Relaxed structures: P42/mnm RuO2(110) on Pm-3m SrTiO3(100)

4 cells of RuO2(110) on 5 of SrTiO3(100), with [1-1-2] along [012]; the film is strained by −0.8% and −2.4% in the plane and +0.6% along its normal. The learned potential PET-MAD placed the film on the substrate, for up to three pairs of terminations. DFT then relaxed up to 6 Å on each side of the interface, with the rest of the substrate held and the rest of the film rigid, and the same atoms of each slab alone.

The interface (139 O, 32 Ru, 25 Sr and 25 Ti atoms), relaxed in r2SCAN+rVV10:
221
Lattice="3.902 7.804 0 -7.804 3.902 0 0 0 44.8" pbc="T T F"
O -1.954 1.948 6.781
O -5.856 5.85 6.781
O -1.954 5.85 6.781
O 1.948 5.85 6.781
O -1.954 9.752 6.781
Sr -7.8 3.904 6.989
Sr -3.898 3.904 6.989
Sr 0.004 3.904 6.989
Sr -3.898 7.806 6.989
Sr 0.004 7.806 6.989
O -0.001 1.949 8.727
Ti -1.95 1.952 8.681
O -5.854 3.9 8.726
O -1.952 3.9 8.726
O 1.95 3.9 8.726
Ti -5.852 5.854 8.681
O -3.903 5.851 8.727
Ti -1.95 5.854 8.681
O -0.001 5.851 8.727
Ti 1.952 5.854 8.681
O -1.952 7.802 8.726
O 1.95 7.802 8.726
O -3.903 9.753 8.727
Ti -1.95 9.756 8.681
O -0.001 9.753 8.727
O -1.952 1.949 10.692
Sr -7.802 3.903 10.735
Sr -3.9 3.903 10.735
Sr 0.002 3.903 10.735
O -5.854 5.851 10.692
O -1.952 5.851 10.692
O 1.95 5.851 10.692
Sr -3.9 7.805 10.735
Sr 0.002 7.805 10.735
O -1.952 9.753 10.692
O -3.902 1.951 12.627
Ti -1.951 1.951 12.627
O 0 1.951 12.627
O -5.853 3.902 12.627
O -1.951 3.902 12.627
O 1.951 3.902 12.627
Ti -5.853 5.853 12.627
O -3.902 5.853 12.627
Ti -1.951 5.853 12.627
O 0 5.853 12.627
Ti 1.951 5.853 12.627
O -1.951 7.804 12.627
O 1.951 7.804 12.627
O -3.902 9.755 12.627
Ti -1.951 9.755 12.627
Sr 0 0 14.578
O -1.951 1.951 14.578
Sr -3.902 3.902 14.578
Sr 0 3.902 14.578
O -5.853 5.853 14.578
O -1.951 5.853 14.578
O 1.951 5.853 14.578
Sr -3.902 7.804 14.578
Sr 0 7.804 14.578
O -1.951 9.755 14.578
O -3.902 1.951 16.529
Ti -1.951 1.951 16.529
O 0 1.951 16.529
O -5.853 3.902 16.529
O -1.951 3.902 16.529
O 1.951 3.902 16.529
Ti -5.853 5.853 16.529
O -3.902 5.853 16.529
Ti -1.951 5.853 16.529
O 0 5.853 16.529
Ti 1.951 5.853 16.529
O -1.951 7.804 16.529
O 1.951 7.804 16.529
O -3.902 9.755 16.529
Ti -1.951 9.755 16.529
Sr 0 0 18.48
O -1.951 1.951 18.48
Sr -3.902 3.902 18.48
Sr 0 3.902 18.48
O -5.853 5.853 18.48
O -1.951 5.853 18.48
O 1.951 5.853 18.48
Sr -3.902 7.804 18.48
Sr 0 7.804 18.48
O -1.951 9.755 18.48
O 0.013 1.973 20.307
O -0.025 5.841 20.348
Ti -1.931 1.936 20.439
O -5.839 3.887 20.408
Ti -1.929 5.854 20.397
Ti 1.945 5.861 20.442
O -1.953 7.802 20.433
O 1.955 7.805 20.366
Ti -1.951 9.767 20.431
O -3.883 1.944 20.457
O -1.97 3.938 20.5
Ti -5.891 5.863 20.498
O -3.879 5.856 20.532
O -5.823 7.793 20.46
O -3.91 9.762 20.465
O -1.706 1.876 22.311
Sr -7.795 3.914 22.3
Sr -3.95 3.926 22.288
Sr 0.017 3.89 22.318
O 1.73 5.923 22.314
Sr -3.888 7.764 22.292
Sr 0.027 7.816 22.28
O -6.053 5.762 22.419
O -1.94 9.766 22.382
O -1.716 6.018 22.61
O -3.911 2.016 23.967
O -1.85 3.732 23.989
O 1.851 4.098 24.017
O -3.944 5.817 23.985
O 1.966 7.812 24.008
O -3.868 9.688 23.959
Ti -2.168 1.871 24.289
Ti 2.206 5.976 24.291
Ti -1.938 9.745 24.348
Ti -2.085 5.461 24.404
Ti -5.635 6.371 24.651
O 0.417 2.153 25.19
O -6.039 3.49 25.239
O -1.777 8.186 25.234
O -0.454 5.639 25.252
O -2.348 1.507 26.114
O -3.198 4.521 26.107
O 2.357 6.318 26.121
O -4.593 7.219 26.078
Ru 0.471 2.422 27.191
Ru -6.331 3.413 27.216
O -1.106 3.553 27.222
O 1.102 4.271 27.217
Ru -0.482 5.399 27.209
Ru -1.48 8.299 27.225
O -3.106 9.384 27.249
O -0.801 10.129 27.227
O -0.157 0.564 27.282
Ru -2.917 2.979 27.309
O -5.693 5.242 27.26
Ru -3.902 5.845 27.325
O -2.119 6.48 27.306
O 0.154 7.256 27.285
Ru -4.902 8.754 27.334
Ru 1.949 7.817 27.357
O -2.427 1.502 28.544
O 2.428 6.332 28.544
O -3.397 4.402 28.55
O -4.406 7.313 28.552
O 0.507 2.458 29.165
O -6.327 3.42 29.171
O -0.469 5.376 29.174
O -1.435 8.319 29.177
Ru 0.024 3.918 30.419
Ru -6.805 4.896 30.42
Ru -0.954 6.844 30.425
O 0.84 7.444 30.447
O 3.106 8.2 30.441
O -3.723 9.171 30.445
Ru -1.929 9.772 30.424
Ru -2.415 1.482 30.455
O -4.037 2.567 30.45
O -1.77 3.323 30.453
Ru -3.392 4.406 30.461
O 1.814 4.514 30.459
O -5.013 5.492 30.455
O -2.748 6.247 30.45
Ru 2.459 6.357 30.457
Ru -4.367 7.333 30.459
O 0.509 2.455 31.686
O -6.32 3.431 31.686
O -0.467 5.382 31.686
O -1.442 8.308 31.686
O -2.421 1.48 32.378
O -3.396 4.406 32.378
O 2.457 6.357 32.378
O -4.372 7.332 32.378
O -0.134 0.617 33.623
Ru 0.505 2.455 33.644
Ru -2.909 2.942 33.606
Ru -6.324 3.431 33.644
O -1.11 3.543 33.623
O 1.145 4.294 33.628
O -5.684 5.269 33.628
Ru -0.471 5.381 33.644
Ru -3.884 5.868 33.606
O -2.085 6.47 33.623
O 0.169 7.22 33.628
Ru 1.968 7.819 33.606
Ru -1.446 8.308 33.644
Ru -4.86 8.795 33.606
O -3.061 9.396 33.623
O -0.806 10.147 33.628
O -2.418 1.48 34.828
O -3.394 4.406 34.828
O 2.459 6.357 34.828
O -4.369 7.333 34.828
O 0.499 2.451 35.587
O -6.329 3.427 35.587
O -0.476 5.378 35.587
O -1.452 8.304 35.587
Ru -2.426 1.475 36.704
Ru -3.402 4.401 36.704
Ru 2.451 6.352 36.704
Ru -4.377 7.328 36.704
O -4.03 2.567 36.84
O 1.823 4.518 36.84
O -5.005 5.493 36.84
O 0.847 7.444 36.84
O -1.797 3.31 36.852
Ru 0.012 3.916 36.884
Ru -6.817 4.892 36.884
O -2.772 6.237 36.852
Ru -0.964 6.843 36.884
O 3.081 8.188 36.852
O -3.748 9.163 36.852
Ru -1.939 9.769 36.884
O 0.507 2.456 38.001
O -6.322 3.432 38.001
O -0.469 5.383 38.001
O -1.444 8.309 38.001

The strained slab of P42/mnm RuO2(110) alone (64 O and 32 Ru atoms), relaxed in r2SCAN+rVV10:
96
Lattice="3.902 7.804 0 -7.804 3.902 0 0 0 25.6" pbc="T T F"
O -2.411 1.486 6.827
O -3.387 4.413 6.827
O 2.466 6.364 6.827
O -4.362 7.339 6.827
Ru -2.905 2.948 7.925
Ru -3.881 5.874 7.925
Ru 1.972 7.825 7.925
Ru -4.856 8.801 7.925
O -0.116 0.625 8
O -1.091 3.551 8
O 1.135 4.293 7.994
O -5.693 5.269 7.994
O -2.067 6.478 8
O 0.16 7.22 7.994
O -3.042 9.404 8
O -0.816 10.146 7.994
Ru 0.51 2.459 8.154
Ru -6.319 3.435 8.154
Ru -0.466 5.386 8.154
Ru -1.441 8.312 8.154
O -2.415 1.485 9.248
O -3.391 4.411 9.248
O 2.462 6.362 9.248
O -4.366 7.338 9.248
O 0.513 2.461 10.012
O -6.315 3.436 10.012
O -0.463 5.387 10.012
O -1.438 8.314 10.012
O -0.797 0.399 11.196
Ru -2.413 1.486 11.175
O -4.03 2.573 11.197
O -1.772 3.325 11.196
Ru 0.026 3.924 11.24
Ru -3.389 4.412 11.175
O 1.823 4.524 11.197
Ru -6.803 4.9 11.24
O -5.005 5.499 11.197
O -2.748 6.252 11.196
Ru 2.464 6.363 11.175
Ru -0.95 6.851 11.24
Ru -4.364 7.339 11.175
O 0.848 7.45 11.197
O -3.723 9.178 11.196
Ru -1.925 9.777 11.24
O 0.514 2.461 12.455
O -6.315 3.436 12.455
O -0.462 5.387 12.455
O -1.437 8.314 12.455
O -2.416 1.485 13.147
O -3.391 4.412 13.147
O 2.462 6.363 13.147
O -4.367 7.338 13.147
O -0.129 0.623 14.391
Ru 0.51 2.461 14.412
Ru -2.904 2.948 14.375
Ru -6.319 3.436 14.412
O -1.105 3.549 14.391
O 1.15 4.3 14.397
O -5.679 5.275 14.397
Ru -0.466 5.387 14.412
Ru -3.879 5.874 14.375
O -2.08 6.476 14.391
O 0.174 7.226 14.397
Ru 1.974 7.825 14.375
Ru -1.441 8.314 14.412
Ru -4.855 8.801 14.375
O -3.056 9.402 14.391
O -0.801 10.152 14.397
O -2.413 1.486 15.597
O -3.389 4.412 15.597
O 2.464 6.363 15.597
O -4.364 7.339 15.597
O 0.504 2.457 16.356
O -6.324 3.433 16.356
O -0.471 5.383 16.356
O -1.447 8.31 16.356
Ru -2.421 1.48 17.473
Ru -3.396 4.407 17.473
Ru 2.457 6.358 17.473
Ru -4.372 7.333 17.473
O -4.025 2.572 17.609
O -1.792 3.316 17.621
O 1.828 4.523 17.609
O -5 5.499 17.609
O -2.767 6.243 17.621
O 0.853 7.45 17.609
O 3.086 8.194 17.621
O -3.743 9.169 17.621
Ru 0.017 3.922 17.653
Ru -6.812 4.898 17.653
Ru -0.959 6.849 17.653
Ru -1.934 9.775 17.653
O 0.512 2.462 18.77
O -6.316 3.438 18.77
O -0.464 5.389 18.77
O -1.439 8.315 18.77

The interface (139 O, 32 Ru, 25 Sr and 25 Ti atoms), relaxed in r2SCAN+rVV10:
221
Lattice="3.902 7.804 0 -7.804 3.902 0 0 0 44.8" pbc="T T F"
O -3.856 1.98 6.714
O 0.046 1.979 6.714
O -5.815 3.937 6.708
O -1.913 3.937 6.708
O -3.856 5.881 6.714
O 0.046 5.881 6.714
O -5.815 7.839 6.708
O -1.913 7.839 6.708
O 1.989 7.839 6.708
O -3.856 9.783 6.714
Ti -2.012 1.904 6.802
Ti -5.914 5.806 6.802
Ti -2.012 5.806 6.802
Ti 1.89 5.806 6.802
Ti -2.012 9.708 6.802
Sr -3.937 3.886 8.542
Sr -0.035 3.886 8.542
Sr -3.937 7.787 8.542
Sr -0.035 7.787 8.542
Sr 3.867 7.787 8.542
O -1.932 1.957 8.643
O -5.834 5.859 8.643
O -1.932 5.859 8.643
O 1.97 5.859 8.643
O -1.932 9.761 8.643
Ti -1.994 1.948 10.61
O -3.88 1.952 10.593
O 0.022 1.952 10.593
O -5.825 3.902 10.593
O -1.923 3.902 10.593
Ti -5.896 5.85 10.61
Ti -1.994 5.85 10.61
Ti 1.908 5.85 10.61
O -3.88 5.854 10.593
O 0.022 5.854 10.593
O -5.825 7.804 10.593
O -1.923 7.804 10.593
O 1.979 7.804 10.593
O -3.88 9.756 10.593
Ti -1.994 9.752 10.61
Sr 0 0 12.532
O -1.951 1.951 12.532
Sr -3.902 3.902 12.532
Sr 0 3.902 12.532
O -5.853 5.853 12.532
O -1.951 5.853 12.532
O 1.951 5.853 12.532
Sr -3.902 7.804 12.532
Sr 0 7.804 12.532
O -1.951 9.755 12.532
O -3.902 1.951 14.483
Ti -1.951 1.951 14.483
O 0 1.951 14.483
O -5.853 3.902 14.483
O -1.951 3.902 14.483
O 1.951 3.902 14.483
Ti -5.853 5.853 14.483
O -3.902 5.853 14.483
Ti -1.951 5.853 14.483
O 0 5.853 14.483
Ti 1.951 5.853 14.483
O -1.951 7.804 14.483
O 1.951 7.804 14.483
O -3.902 9.755 14.483
Ti -1.951 9.755 14.483
Sr 0 0 16.434
O -1.951 1.951 16.434
Sr -3.902 3.902 16.434
Sr 0 3.902 16.434
O -5.853 5.853 16.434
O -1.951 5.853 16.434
O 1.951 5.853 16.434
Sr -3.902 7.804 16.434
Sr 0 7.804 16.434
O -1.951 9.755 16.434
O -3.902 1.951 18.385
Ti -1.951 1.951 18.385
O 0 1.951 18.385
O -5.853 3.902 18.385
O -1.951 3.902 18.385
O 1.951 3.902 18.385
Ti -5.853 5.853 18.385
O -3.902 5.853 18.385
Ti -1.951 5.853 18.385
O 0 5.853 18.385
Ti 1.951 5.853 18.385
O -1.951 7.804 18.385
O 1.951 7.804 18.385
O -3.902 9.755 18.385
Ti -1.951 9.755 18.385
Sr -0.001 0.001 20.31
O -2.023 2.026 20.318
Sr -3.963 3.831 20.317
Sr 0.046 3.848 20.303
O -5.752 5.849 20.299
O 1.857 5.852 20.297
Sr -3.955 7.856 20.305
Sr 0.058 7.878 20.322
O -1.883 9.685 20.323
O -1.962 5.851 20.372
O 0.003 1.936 22.074
O -3.907 9.768 22.092
Ti -1.957 5.854 22.164
O 1.931 7.833 22.247
O -5.833 3.871 22.257
O 1.946 3.9 22.259
Ti -5.872 5.84 22.346
Ti 1.952 5.871 22.335
Ti -1.908 1.972 22.39
O -1.948 3.965 22.45
O -1.961 7.746 22.439
Ti -2.001 9.735 22.386
O -0.002 9.751 22.431
O -3.848 5.851 22.526
O -0.059 5.861 22.496
Sr 3.883 7.796 24.042
O -6.105 5.816 24.131
O 2.166 5.883 24.119
O -1.663 1.962 24.218
Sr -3.943 3.823 24.17
Sr 0.142 3.912 24.21
Sr -4.031 7.815 24.213
Sr 0.003 7.879 24.191
O -2.224 9.739 24.237
O -1.851 5.929 25.285
O -3.85 2.013 26.059
O -5.811 7.86 26.12
O -4.776 4.903 26.273
O 1.032 6.957 26.278
Ru -1.878 5.925 27.139
O -2.503 4.074 27.316
O -0.269 4.823 27.295
Ru 1.538 5.442 27.346
O -3.492 7.033 27.26
O -1.254 7.773 27.33
O -4.457 9.951 27.342
O -1.534 1.168 27.419
O 0.702 1.901 27.389
Ru -4.299 3.42 27.384
Ru -5.297 6.407 27.351
Ru 0.542 8.435 27.381
O -2.222 10.69 27.436
Ru -0.914 2.992 27.508
Ru -7.73 3.977 27.543
Ru -2.842 8.862 27.489
O -4.796 4.951 28.614
O 1.049 6.902 28.613
O -5.779 7.881 28.611
O -3.83 2.022 28.701
O -1.895 5.921 29.223
O -0.9 3.02 29.37
O -7.75 3.967 29.401
O -2.885 8.822 29.355
Ru -1.411 4.493 30.548
Ru -4.817 4.939 30.546
O 0.393 5.067 30.543
Ru 1.035 6.904 30.545
Ru -2.373 7.352 30.545
Ru -5.793 7.873 30.546
Ru -0.427 1.54 30.603
Ru -3.842 2.02 30.594
O -5.464 3.102 30.572
O -3.197 3.865 30.572
O 2.65 5.811 30.561
O -6.433 6.032 30.551
O -4.175 6.777 30.551
O -0.586 7.978 30.563
O 1.681 8.741 30.582
Ru -3.356 10.301 30.599
O -0.915 2.995 31.812
O -7.744 3.971 31.812
O -1.891 5.922 31.812
O -2.866 8.848 31.812
O -3.845 2.02 32.504
O -4.82 4.946 32.504
O 1.033 6.897 32.504
O -5.796 7.873 32.504
O -1.558 1.157 33.749
Ru -4.333 3.482 33.732
O -2.534 4.083 33.749
Ru 1.52 5.433 33.732
Ru -5.308 6.408 33.732
O -3.509 7.01 33.749
Ru 0.545 8.359 33.732
O -4.485 9.936 33.749
O 0.696 1.907 33.754
Ru -0.919 2.995 33.77
Ru -7.748 3.971 33.77
O -0.279 4.834 33.754
Ru -1.895 5.922 33.77
O -1.255 7.76 33.754
Ru -2.87 8.848 33.77
O -2.23 10.687 33.754
O -3.842 2.02 34.954
O -4.818 4.946 34.954
O 1.035 6.897 34.954
O -5.793 7.873 34.954
O -0.925 2.991 35.714
O -7.753 3.967 35.714
O -1.9 5.918 35.714
O -2.876 8.844 35.714
Ru -3.85 2.015 36.83
Ru -4.825 4.941 36.83
Ru 1.027 6.892 36.83
Ru -5.801 7.868 36.83
Ru -0.437 1.53 37.01
O -5.454 3.107 36.966
O -3.22 3.851 36.978
Ru -1.412 4.457 37.01
O 0.399 5.058 36.966
O 2.632 5.801 36.978
O -6.429 6.033 36.966
O -4.196 6.777 36.978
Ru -2.388 7.383 37.01
O -0.576 7.984 36.966
O 1.657 8.728 36.978
Ru -3.363 10.309 37.01
O -0.917 2.996 38.127
O -7.745 3.972 38.127
O -1.893 5.923 38.127
O -2.868 8.849 38.127
